Relaxed structures: amorphous Hf52Sr39Y9 oxynitride with 7% N

A learned potential made each cell by melting and quenching, and DFT then relaxed it at 0 K.

A cell of the glass, with its volume free (Hf20N4O55Sr15Y4), relaxed in r2SCAN+rVV10:
98
Lattice="11.3051 0 0 0 11.3051 0 0 0 11.3051" pbc="T T T"
O 9.871 10.04 0.031
O 7.5 3.927 0.103
O 1.855 6.369 0.112
Hf 0.041 0.158 0.246
O 4.632 5.567 0.289
O 7.229 8.976 0.465
O 1.729 10.342 0.502
O 7.174 0.976 0.777
O 4.989 2.504 0.861
Hf 0.307 5.36 0.927
O 4.469 10.691 0.924
O 10.104 6.547 0.992
O 2.33 4.083 1.301
Hf 8.085 10.537 1.309
Sr 9.228 2.75 1.417
Hf 3.064 5.964 1.828
O 3.687 7.897 2.034
N 11.202 1.024 2.07
Hf 1.445 2.421 2.169
O 11.172 3.844 2.164
Sr 6.045 4.43 2.157
Y 5.802 8.449 2.165
Hf 5.3 0.794 2.289
O 7.153 6.676 2.4
O 3.273 1.442 2.637
O 1.243 6.267 2.678
N 6.609 10.47 2.693
Sr 10.637 8.064 2.803
Sr 2.645 10.098 2.757
O 9.203 10.253 2.975
O 4.012 5.076 3.383
O 5.926 2.316 3.623
O 0.467 10.13 3.708
Hf 10.337 0.339 3.753
O 9.063 2.073 3.874
O 4.592 10.965 4.097
O 1.504 2.767 4.176
O 9.543 6.431 4.312
Hf 7.592 6.702 4.401
Y 3.729 3 4.477
O 5.901 7.989 4.459
Sr 0.303 4.99 4.577
O 6.942 4.745 4.706
Hf 7.486 2.551 4.935
Y 6.857 10.13 4.869
Sr 3.705 6.88 5.106
O 0.229 7.771 5.125
O 2.684 9.139 5.166
O 8.351 8.573 5.45
Hf 0.674 9.655 5.647
O 10.797 0.183 5.715
O 7.339 0.791 5.806
Hf 3.78 10.725 5.874
O 2.477 4.671 5.996
O 3.554 1.407 6.061
Hf 9.949 7.372 6.292
O 5.042 3.557 6.357
Sr 1.14 1.902 6.474
O 7.952 6.329 6.52
O 5.411 10.187 6.847
O 7.773 3.259 6.877
Hf 6.582 4.888 6.883
O 1.903 10.821 6.87
O 10.765 5.721 6.986
O 4.878 6.028 7.278
N 10.95 9.028 7.48
Sr 5.6 1.517 7.587
Hf 3.51 4.274 7.584
Sr 6.755 8.128 7.644
Sr 9.141 0.667 7.777
O 10.681 2.598 8.002
Sr 9.279 4.565 8.505
O 2.222 3.056 8.641
Hf 1.3 10.063 8.633
O 8.249 9.728 8.75
O 6.97 5.604 8.853
Sr 0.813 6.311 8.974
O 3.153 5.571 9.126
O 0.295 0.245 9.319
O 7.304 1.335 9.254
O 5.126 3.721 9.267
O 9.478 7.062 9.32
O 3.149 10.265 9.411
Hf 9.918 8.915 9.45
Hf 5.11 5.944 9.604
Hf 0.37 2.543 9.701
O 5.297 7.9 9.738
O 0.733 8.589 9.848
O 4.667 1.211 9.934
Sr 6.104 10.324 9.916
O 11.261 4.415 10.358
Hf 6.416 2.41 10.64
O 10.221 1.747 10.84
Y 3.371 3.48 10.767
Hf 3.199 0.292 10.948
Sr 3.021 8.335 10.928
N 1.774 1.774 11.238
Sr 8.007 6.525 11.3

A cell of the glass, with its volume free (Hf22N5O57Sr16Y3), relaxed in r2SCAN+rVV10:
103
Lattice="11.5059 0 0 0 11.5059 0 0 0 11.5059" pbc="T T T"
O 0.729 11.046 0.245
O 7.092 0.107 0.314
Y 10.932 1.219 0.403
O 5.951 8.009 0.465
N 2.333 8.262 0.506
Hf 5.317 1.151 0.583
O 8.862 1.826 0.628
O 1.375 5.113 0.63
Sr 7.996 9.355 0.638
Hf 8.656 3.882 0.726
O 3.859 11.407 0.693
O 1.349 2.528 0.805
O 4.959 3.138 0.833
Hf 0.604 9.184 0.996
Sr 9.934 6.611 1.538
N 7.206 5.029 1.633
Hf 2.34 6.584 1.656
O 9.659 10.999 1.765
O 10.355 4.136 1.856
Sr 4.375 9.389 1.95
O 4.276 6.149 1.952
Hf 6.183 6.786 1.956
Sr 2.168 0.623 2.226
Hf 7.871 0.686 2.243
O 0.46 7.344 2.348
Hf 0.787 3.749 2.366
N 5.934 1.366 2.575
Hf 6.095 3.423 2.567
O 8.096 7.647 2.594
O 7.056 10.319 2.739
O 8.121 2.872 2.779
N 0.719 10.011 2.829
O 11.167 1.513 2.972
O 1.772 5.3 3.272
O 2.072 2.647 3.458
Hf 10.63 10.994 3.547
O 3.462 10.697 3.644
O 5.854 7.745 3.789
O 2.632 7.89 3.918
O 8.766 0.698 4.11
Hf 9.622 2.586 4.238
Hf 7.478 9.007 4.176
O 11.396 3.649 4.445
O 5.764 4.05 4.412
Sr 7.936 5.686 4.448
Hf 0.948 6.817 4.431
Hf 1.954 9.783 4.533
O 9.528 9.574 4.649
Sr 3.378 4.229 4.799
Sr 4.985 0.427 4.877
O 10.496 6.387 4.894
O 0.746 11.413 4.976
Hf 0.997 1.902 5.095
O 8.802 3.824 5.527
O 2.976 1.766 5.559
O 0.537 8.491 5.628
O 6.533 10.096 5.636
O 8.089 7.656 5.762
O 10.473 1.583 5.905
Sr 4.697 8.159 5.923
O 1.599 5.706 6.061
Hf 10.069 8.045 6.159
O 3.091 9.883 6.261
Sr 8.643 11.306 6.373
Y 10.98 4.669 6.514
O 1.086 2.907 6.922
Sr 6.738 3.138 6.919
O 4.926 1.355 7.283
O 3.801 4.105 7.288
Hf 3.113 2.07 7.535
O 9.688 9.464 7.591
O 10.104 6.559 7.707
O 1.743 0.434 8.007
Hf 2.531 5.548 8.002
Hf 2.117 9.705 7.992
O 9.924 3.51 8.064
O 5.438 8.318 8.118
O 7.789 1.098 8.167
Y 11.132 1.679 8.16
O 2.407 7.567 8.175
Sr 7.585 7.674 8.223
O 7.166 5.207 8.299
Sr 5.706 10.782 8.401
O 0.888 4.879 8.889
O 0.425 9.421 9.054
Hf 8.842 4.677 9.189
O 3.487 10.074 9.278
O 3.014 2.626 9.625
Hf 10.009 9.911 9.571
Sr 0.179 7.051 9.718
O 8.073 9.584 9.743
O 9.921 0.376 9.871
O 3.261 5.38 9.895
Sr 5.261 3.916 10.042
Hf 7.839 1.316 10.147
O 5.781 1.416 10.105
O 0.2 2.438 10.103
Sr 4.153 7.836 10.111
N 7.867 3.342 10.319
Sr 2.405 0.368 10.365
Hf 1.648 3.772 10.54
O 9.529 5.42 10.944
O 10.421 8.633 11.296

A cell of the glass, with its volume free (Hf21N4O58Sr16Y4), relaxed in r2SCAN+rVV10:
103
Lattice="11.5148 0 0 0 11.5148 0 0 0 11.5148" pbc="T T T"
O 4.883 0.744 0.004
Hf 2.204 8.2 0.001
O 8.339 6.569 0.07
O 0.602 6.844 0.07
O 6.733 3.13 0.308
O 10.776 4.524 0.283
O 3.661 9.623 0.576
O 0.917 9.657 0.725
Sr 3.929 5.104 0.839
Sr 11.251 2.129 0.907
O 9.812 8.827 1.096
O 7.664 0.452 1.248
Hf 6.023 1.645 1.338
O 1.786 4.337 1.446
Sr 8.203 4.771 1.709
O 2.987 7.3 1.702
Hf 0.214 5.625 1.866
O 5.997 7.617 1.927
Sr 2.695 0.135 1.982
O 4.279 3.001 2.228
O 9.423 2.721 2.321
Hf 4.457 8.736 2.269
Sr 7.776 9.361 2.264
Hf 11.285 9.389 2.431
O 5.467 10.534 2.492
O 10.272 11.355 2.558
O 0.359 7.448 2.889
Hf 8.691 1.05 3.005
O 10.102 5.294 2.968
N 0.914 1.951 3.221
Hf 2.256 3.365 3.174
O 1.416 10.178 3.418
N 6.5 1.835 3.477
O 6.62 5.002 3.452
O 1.012 4.873 3.701
Hf 5.399 3.564 3.944
Y 10.701 3.483 4.25
O 4.051 5.432 4.179
Y 2.25 6.917 4.181
N 4.108 8.393 4.213
O 7.717 10.989 4.243
O 3.697 0.103 4.261
Hf 5.694 0.077 4.251
O 7.882 8.163 4.33
O 10.348 9.414 4.311
Y 6.065 6.942 4.421
Y 11.437 0.243 4.623
O 9.521 1.69 4.789
O 3.484 2.989 4.841
Sr 10.051 6.906 4.762
Hf 2.781 9.895 5.088
Hf 8.737 9.76 5.519
O 1.853 5.524 5.949
O 1.776 8.307 5.872
O 5.676 3.956 6.014
O 10.459 4.877 6.032
O 1.393 11.087 5.988
Hf 3.587 4.632 6.068
O 5.676 0.71 6.163
O 0.485 2.623 6.263
Sr 7.606 2.013 6.392
Sr 3.046 1.21 6.485
O 6.913 6.64 6.493
O 9.92 11.08 6.462
O 4.044 10.159 6.689
O 9.458 8.218 6.84
O 7.098 9.582 6.917
Hf 0.527 4.436 7.083
O 4.325 6.027 7.395
Sr 0.099 9.456 7.394
O 2.831 3.664 7.707
Hf 6.277 5.117 7.731
Hf 5.689 10.87 7.812
Hf 7.817 7.949 7.862
Sr 10.541 1.396 7.984
Sr 3.359 8.281 7.974
O 7.515 3.617 8.169
O 0.848 0.132 8.647
O 7.216 0.555 8.554
O 1.41 5.987 8.551
O 4.143 0.668 8.794
O 11.352 3.674 8.935
O 7.191 6.357 9.008
Hf 3.284 5.296 9.127
O 5.132 4.553 9.449
N 5.241 9.643 9.422
Sr 2.067 2.097 9.475
O 10.281 6.336 9.548
Sr 5.859 2.275 9.617
O 8.195 8.705 9.775
O 10.81 9.322 9.82
O 2.248 9.491 9.853
Sr 8.662 4.646 10.03
Hf 0.344 5.256 10.184
O 3.532 6.913 10.394
Hf 0.483 10.836 10.425
Hf 3.886 10.818 10.365
O 2.26 4.279 10.469
Sr 8.383 11.069 10.457
O 10.503 0.675 10.605
Sr 6.147 7.602 10.805
Hf 9.732 7.828 10.815
O 2.015 0.51 11.208

A cell of the glass, with its volume free (Hf21N4O58Sr16Y4), relaxed in r2SCAN+rVV10:
103
Lattice="11.6192 0 0 0 11.6192 0 0 0 11.6192" pbc="T T T"
O 10.306 9.105 0.006
O 2.271 2.045 0.171
Y 0.369 5.374 0.269
Sr 7.38 2.103 0.382
O 7.474 10.553 0.431
O 9.897 1.21 0.464
Hf 9.398 10.837 0.518
O 1.387 7.178 0.617
Hf 3.341 3.753 0.692
O 7.825 7.298 0.922
O 1.355 10.541 1.011
O 4.72 5.413 1.183
O 4.52 11.168 1.175
O 7.438 4.718 1.264
O 10.179 6.342 1.266
O 3.53 8.418 1.623
Sr 0.478 1.067 1.664
Sr 6.005 9.081 1.8
O 1.803 4.452 1.877
Hf 3.017 10.315 2.149
Sr 0.023 8.602 2.186
O 4.322 2.982 2.334
O 10.052 10.521 2.389
Hf 5.961 4.137 2.536
Hf 8.6 6.073 2.511
O 6.953 2.533 2.862
Sr 2.846 6.556 3.03
O 2.675 0.561 3.164
Sr 5.285 0.792 3.385
O 7.87 7.729 3.543
O 4.46 10.051 3.647
O 1.476 9.794 3.846
Sr 2.577 2.937 3.867
O 6.733 5.36 3.891
Y 9.017 9.594 4.021
O 7.257 10.949 4.011
O 0.214 1.431 4.062
O 9.674 5.474 4.061
O 10.738 8.087 4.491
O 4.709 7.454 4.638
Hf 1.495 0.095 4.746
O 3.062 4.99 4.91
Hf 6.723 7.04 5.16
O 4.667 2.421 5.319
Hf 4.545 9.43 5.46
Sr 10.012 1.289 5.697
Sr 6.59 3.637 5.795
Hf 10.192 6.508 5.789
Y 0.77 8.94 5.899
O 6.601 8.985 5.913
O 9.162 10.603 5.902
Hf 7.189 11.099 6.013
N 2.245 1.351 6.206
O 1.93 7.167 6.159
O 5.134 11.344 6.184
O 7.514 1.471 6.348
Hf 3.758 6.282 6.254
O 2.799 10.019 6.272
O 8.317 6.626 6.41
O 0.18 11.182 6.356
O 5.781 5.826 6.533
Sr 1.564 3.816 6.683
O 11.081 5.06 6.914
Hf 4.156 1.446 6.964
O 10.899 7.889 7.178
O 4.367 8.115 7.221
O 3.19 5.21 7.838
Hf 1.476 0.205 7.895
O 9.556 1.685 8.044
O 5.658 2.685 8.082
Sr 9.903 9.964 8.091
O 7.507 11.081 8.102
Sr 1.034 6.657 8.443
Hf 3.461 9.447 8.382
O 1.302 9.826 8.391
Hf 7.441 1.561 8.498
Sr 6.445 7.375 8.487
O 3.437 11.512 8.454
N 2.849 2.493 8.589
Sr 9.57 4.708 8.914
Hf 4.193 4.022 9.256
O 5.267 9.716 9.381
N 0.457 0.906 9.532
O 2.762 8.111 9.691
O 8.272 8.721 9.708
O 8.334 2.757 9.916
O 5.221 5.673 9.876
Hf 10.182 1.563 9.991
Hf 7.049 10.364 9.98
O 6.506 0.727 10.121
Hf 1.481 2.694 10.076
O 7.983 6.049 10.148
O 9.246 11.327 10.095
O 10.841 6.5 10.173
O 11.204 3.461 10.368
N 2.441 4.64 10.608
Sr 4.155 0.653 10.73
Sr 0.893 9.306 10.72
O 4.864 3.096 11.027
Hf 9.265 7.421 11.058
Y 3.505 7.057 11.384
O 5.591 7.774 11.392
Hf 6.451 6.025 11.48

A cell of the glass, with its volume free (Hf20N4O55Sr15Y4), relaxed in r2SCAN+rVV10:
98
Lattice="11.4477 0 0 0 11.4477 0 0 0 11.4477" pbc="T T T"
N 2.733 10.946 0.029
N 7.855 3.302 0.262
O 1.573 6.364 0.396
O 2.426 3.575 0.51
O 6.687 10.713 0.748
O 5.197 1.805 0.841
Hf 1.013 10.687 0.919
O 10.717 4.695 1.087
O 3.966 8.515 1.272
O 8.428 1.033 1.518
Sr 10.593 2.038 1.47
O 1.068 8.821 1.606
Hf 4.271 3.53 1.717
Hf 1.323 4.706 1.811
Sr 4.377 11.214 1.889
Sr 10.003 7.26 2.038
Hf 2.521 7.373 2.201
Hf 7.736 3.813 2.275
N 3.355 5.414 2.256
O 9.095 9.557 2.265
O 8.058 5.688 2.447
O 0.842 0.368 2.554
Hf 7.765 11.016 2.608
O 3.459 2.081 2.915
O 5.862 3.693 3.029
O 0.751 3.246 3.082
O 0.838 6.286 3.103
O 9.168 3.022 3.322
O 5.996 11.272 3.603
Sr 5.645 6.13 3.75
Hf 1.747 1.685 3.959
O 2.742 7.867 4.128
Sr 10.516 4.798 4.208
Sr 10.64 10.16 4.263
O 8.651 11.445 4.364
O 7.211 7.814 4.475
O 10.432 7.356 4.617
Sr 5.117 1.801 4.734
O 2.927 0.136 4.894
Hf 1.011 7.12 5.233
O 0.362 1.042 5.4
Sr 9.417 1.89 5.411
Sr 6.801 9.97 5.421
O 8.6 5.161 5.613
Hf 8.653 7.294 5.621
Y 2.991 9.522 5.567
O 2.537 2.619 5.675
O 0.645 9.179 5.794
O 0.619 5.394 5.988
O 5.463 5.351 5.958
O 8.946 9.17 6.328
O 6.771 2.776 6.555
O 4.85 9.36 6.63
Hf 1.965 1.006 6.836
O 2.247 7.72 6.877
Hf 7.115 4.843 6.962
Sr 4.153 3.66 7.26
O 7.7 6.804 7.396
O 6.869 0.011 7.465
O 2.369 10.541 7.529
O 3.796 1.322 7.716
O 9.451 1.303 7.739
Sr 4.511 7.177 7.819
Hf 0.81 9.156 7.852
Y 8.739 10.364 8.076
Y 4.826 10.912 8.12
Sr 0.686 4.303 8.165
Hf 7.498 1.871 8.267
O 0.917 1.727 8.409
O 10.933 7.762 8.38
O 10.922 10.581 8.538
O 5.72 5.122 8.577
O 8.105 3.85 8.674
Y 8.918 7.096 9.172
Hf 10.707 1.072 9.35
O 3.036 3.892 9.26
O 1.793 6.064 9.264
O 10.552 5.525 9.629
O 7.946 8.985 9.557
N 6.076 2.151 9.697
O 1.525 8.773 9.828
O 4.807 9.586 9.784
O 8.446 0.602 9.941
Hf 6.505 4.212 10.18
Hf 0.372 7.089 10.224
Sr 3.395 1.81 10.3
O 10.535 2.791 10.375
O 4.114 7.08 10.353
Hf 3.109 5.326 10.627
O 7.848 5.822 10.616
Hf 3.263 9.042 10.834
Hf 9.517 4.407 10.93
O 10.156 7.803 11.147
O 11.092 0.138 11.21
Sr 6.268 8.108 11.221
Sr 9.183 10.055 11.331
Hf 6.999 1.291 11.411
O 4.944 4.508 11.421

A cell of the glass, with its volume free (Hf22N5O57Sr16Y3), relaxed in r2SCAN+rVV10:
103
Lattice="11.55 0 0 0 11.55 0 0 0 11.55" pbc="T T T"
Sr 4.96 11.541 0.053
Hf 1.246 1.737 0.279
O 3.21 6.272 0.257
O 0.448 11.467 0.299
O 8.511 2.569 0.44
Hf 7.471 8.971 0.364
N 6.979 5.078 0.609
O 2.302 8.986 0.553
Hf 3.187 4.304 0.73
Hf 10.244 3.435 0.765
Hf 8.679 6.024 0.77
O 9.27 9.722 1.046
O 11.492 7.297 1.116
O 5.941 2.031 1.209
Hf 1.995 7.288 1.616
O 2.546 2.49 1.719
Sr 0.047 9.775 1.773
Sr 5.541 6.619 1.949
O 11.372 2.26 2.033
O 8.104 7.478 2.017
O 6.695 9.595 2.147
O 9.621 4.834 2.199
O 1.446 5.126 2.169
O 3.988 0.115 2.344
Hf 4.583 2.171 2.649
N 4.161 4.225 2.676
Sr 7.611 3.299 2.76
O 3.568 7.468 2.948
Hf 8.607 9.472 3.081
Y 10.942 6.454 3.204
O 1.13 7.86 3.385
O 9.799 11.147 3.437
O 0.989 11.46 3.414
Hf 2.113 3.793 3.537
Hf 11.04 1.239 3.823
O 9.952 8.243 3.9
Hf 2.914 11.444 3.94
O 3.18 1.984 4.247
O 5.813 2.357 4.236
O 9.304 2.327 4.276
Sr 5.467 9.358 4.308
O 0.701 2.779 4.689
O 7.703 4.824 4.837
O 2.728 9.567 4.797
O 2.262 5.253 4.947
Hf 2.702 7.463 4.869
O 7.767 9.643 4.885
Sr 5.316 4.731 4.989
Sr 0.103 9.633 4.957
O 4.601 11.396 5.109
O 10.49 5.478 5.168
O 4.913 7.048 5.242
Hf 9.261 3.854 5.539
Sr 8.246 0.44 5.735
O 11.167 0.501 5.842
O 0.819 7.278 5.804
Hf 4.572 1.673 5.924
Sr 8.797 7.7 6.144
Hf 0.62 5.215 6.413
Hf 0.926 2.005 6.782
O 10.895 3.635 6.84
N 2.823 1.269 6.909
O 6.157 1.019 7.026
O 5.621 9.249 7.018
O 8.373 2.852 7.058
O 5.032 3.45 7.056
N 3.027 7.74 7.097
O 10.655 9.015 7.088
Hf 5.082 7.437 7.218
Sr 3.517 10.409 7.223
O 1.768 3.878 7.518
Hf 1.09 8.126 7.702
O 7.079 6.965 7.936
Hf 6.643 2.824 8.05
O 1.305 10.143 7.951
Hf 10.799 10.89 8.007
O 8.887 11.375 8.04
O 0.21 6.206 8.146
O 0.078 1.211 8.404
Sr 6.628 10.79 8.616
Sr 10.059 3.448 9.023
Sr 3.389 2.43 9.129
O 4.743 6.542 9.142
Sr 2.356 5.498 9.28
N 7.193 4.31 9.398
O 6.104 1.754 9.707
O 1.657 7.924 9.664
O 3.978 10.103 9.736
Hf 6.708 6.269 9.771
O 10.918 10.055 9.816
Sr 10.815 7.504 10.333
Y 1.645 10.419 10.275
Y 3.822 8.128 10.512
O 2.671 0.84 10.739
O 8.344 7.345 10.713
O 11.045 2.287 10.908
O 1.854 3.613 10.912
O 7.183 10.592 10.89
O 4.587 3.799 10.983
Sr 9.521 0.139 11.103
O 10.081 5.033 11.069
Hf 6.576 3.286 11.165
O 5.838 7.808 11.33
